Relaxed surfaces of NaHf3N4 (C2/m)

Miller indices refer to the conventional cell with roughly a = 10.7 Å, b = 3.2 Å, c = 5.6 Å, beta = 100.0°. A slab's termination, or an adsorbate's site, needn't be the most stable one. Unless it was free, the lattice is the bulk crystal's, which may come from another functional.

A (101) slab (15 Hf, 20 N and 5 Na atoms), relaxed in r2SCAN:
40
Lattice="3.2149 0 0 0 12.9948 0 0 0 24.1629" pbc="T T F"
Na 1.607 8.129 7.22
N 0 0.127 7.533
N 0 3.179 7.638
N 0 6.188 7.617
N 0 10.11 7.614
Hf 1.607 4.851 7.659
Hf 1.607 11.452 7.749
Hf 1.607 1.624 7.781
N 1.607 4.875 9.739
Hf 0 9.653 9.715
N 1.607 1.771 9.841
Hf 0 6.526 9.813
N 1.607 8.099 9.83
N 1.607 11.2 9.814
Na 0 12.969 9.895
Hf 0 3.285 9.975
N 0 6.643 12.034
N 0 9.754 11.961
Hf 1.607 1.542 12.055
N 0 3.046 12.129
Na 1.607 4.844 12.081
Hf 1.607 8.147 12.108
Hf 1.607 11.342 12.081
N 0 12.929 12.202
Hf 0 6.404 14.188
N 1.607 1.589 14.332
Hf 0 3.163 14.35
N 1.607 7.918 14.322
Na 0 9.715 14.267
N 1.607 11.484 14.349
Hf 0 0.035 14.448
N 1.607 4.814 14.423
Hf 1.607 8.065 16.382
Hf 1.607 11.231 16.414
N 0 3.501 16.546
Hf 1.607 4.838 16.504
N 0 6.51 16.525
N 0 12.573 16.548
N 0 9.562 16.63
Na 1.607 1.56 16.942

A (31-1) slab (15 Hf, 20 N and 5 Na atoms), relaxed in r2SCAN:
40
Lattice="6.4463 0 0 -3.1304 6.3876 0 0 0 24.4134" pbc="T T F"
Na 1.712 4.808 7.27
N 0.173 0.122 7.471
N 3.151 0.071 7.729
Hf 1.642 1.632 7.708
N -0.051 3.122 7.72
N 3.426 3.131 7.685
Hf 4.913 1.528 7.805
Hf -1.535 4.829 7.766
N 1.717 1.704 9.762
Na 0.006 0.001 9.95
N 4.808 1.616 9.902
Hf 3.197 3.283 9.909
N -1.494 4.761 9.851
Hf 0.062 3.148 9.971
Hf 0.152 6.37 9.959
N 1.581 4.722 10.055
N 3.348 3.271 12.068
Na 1.603 1.595 12.207
Hf 4.827 1.595 12.207
N -0.031 3.237 12.208
Hf 1.67 4.714 12.236
Hf -1.594 4.864 12.178
N 0.107 6.341 12.205
N 3.175 6.306 12.345
Hf 3.145 0.042 14.442
N -1.505 4.855 14.358
N 4.845 1.573 14.511
Hf -0.076 3.207 14.455
Na 3.201 3.189 14.464
Hf 3.325 6.294 14.504
N 1.57 4.816 14.562
N 1.49 1.486 14.652
Hf 4.74 1.662 16.608
Hf 1.611 4.748 16.648
N 3.258 0.068 16.694
N 6.227 0.059 16.728
Hf 1.565 1.558 16.705
N 0.055 3.119 16.684
N 3.033 3.068 16.943
Na -1.636 4.769 17.143

A (201) slab (18 Hf, 24 N and 6 Na atoms), relaxed in r2SCAN:
48
Lattice="6.4299 0 0 -1.6075 8.4559 0 0 0 25.3832" pbc="T T F"
Na -0.001 0.402 7.129
N 1.576 1.9 8.079
N 4.854 1.9 8.079
Hf 3.217 3.108 8.519
Hf -0.001 3.173 8.586
N 1.611 4.806 8.771
N 4.819 4.805 8.764
Hf 0.006 6.184 9.419
Hf 3.209 6.163 9.406
N 4.822 7.759 9.61
N 1.608 7.736 9.698
Hf 4.815 0.85 9.934
Hf 1.615 0.857 9.933
N 3.215 2.309 10.447
N 0.001 2.313 10.483
Na 1.616 4.021 11.005
Na 4.814 4.021 11.001
N 0 5.772 11.429
N 3.216 5.781 11.425
Hf 4.825 7.247 11.918
Hf 1.606 7.257 11.926
N 1.608 0.371 12.165
N 4.821 0.374 12.162
Hf 0 1.876 12.692
Hf 3.215 1.876 12.692
N 1.609 3.379 13.221
N 4.822 3.382 13.218
Hf -0.003 4.962 13.466
Hf 3.216 4.952 13.458
N 1.606 6.427 13.959
N 4.823 6.436 13.954
Na 0.009 8.188 14.382
Na 3.206 8.188 14.378
N -0.001 1.44 14.9
N 3.215 1.444 14.936
Hf 1.615 2.903 15.45
Hf 4.815 2.895 15.451
N 3.214 4.473 15.685
N 0.001 4.449 15.773
Hf 1.613 6.046 15.978
Hf 4.816 6.024 15.964
N 0.004 7.403 16.619
N 3.212 7.402 16.613
Hf 0.001 0.58 16.797
Hf 3.213 0.645 16.864
N 1.575 1.853 17.304
N 4.854 1.853 17.304
Na 0.001 3.351 18.255

A (001) slab (18 Hf, 24 N and 6 Na atoms), relaxed in r2SCAN:
48
Lattice="5.5789 0 0 1.8527 6.1572 0 0 0 31.4347" pbc="T T F"
Na 5.216 0.108 7.203
N 4.399 2.004 8.389
N 5.342 5.135 8.389
Hf 3.762 3.899 8.899
Hf 2.777 0.85 8.968
N 1.827 2.808 9.63
N 2.726 5.893 9.57
Hf 5.569 1.687 10.171
Hf 6.503 4.751 10.152
N 3.638 0.58 10.834
N 4.57 3.665 10.81
Hf 2.74 2.536 11.706
Hf 3.667 5.608 11.705
N 0.987 1.381 12.184
N 1.918 4.46 12.177
Na 4.532 0.313 12.966
Na 5.458 3.396 12.963
N 3.422 2.328 13.745
N 4.348 5.405 13.738
Hf 1.636 1.186 14.327
Hf 2.562 4.265 14.329
N 5.414 0.049 15.113
N 6.339 3.129 15.111
Hf 4.463 2.014 15.717
Hf 5.39 5.093 15.717
N 2.588 0.9 16.324
N 3.513 3.979 16.322
Hf 1.712 2.843 17.108
Hf 2.638 5.921 17.106
N 5.505 1.701 17.689
N 6.432 4.78 17.696
Na 3.469 0.633 18.471
Na 4.395 3.716 18.469
N 2.361 2.647 19.25
N 3.283 5.726 19.258
Hf 0.608 1.492 19.729
Hf 1.533 4.578 19.73
N 4.357 0.364 20.625
N 5.289 3.449 20.601
Hf 3.358 2.341 21.263
Hf 4.277 5.435 21.283
N 1.521 1.221 21.805
N 2.475 4.292 21.865
Hf 5.165 0.13 22.536
Hf 6.15 3.179 22.467
N 4.528 2.024 23.046
N 5.438 5.051 23.046
Na 3.711 3.921 24.231
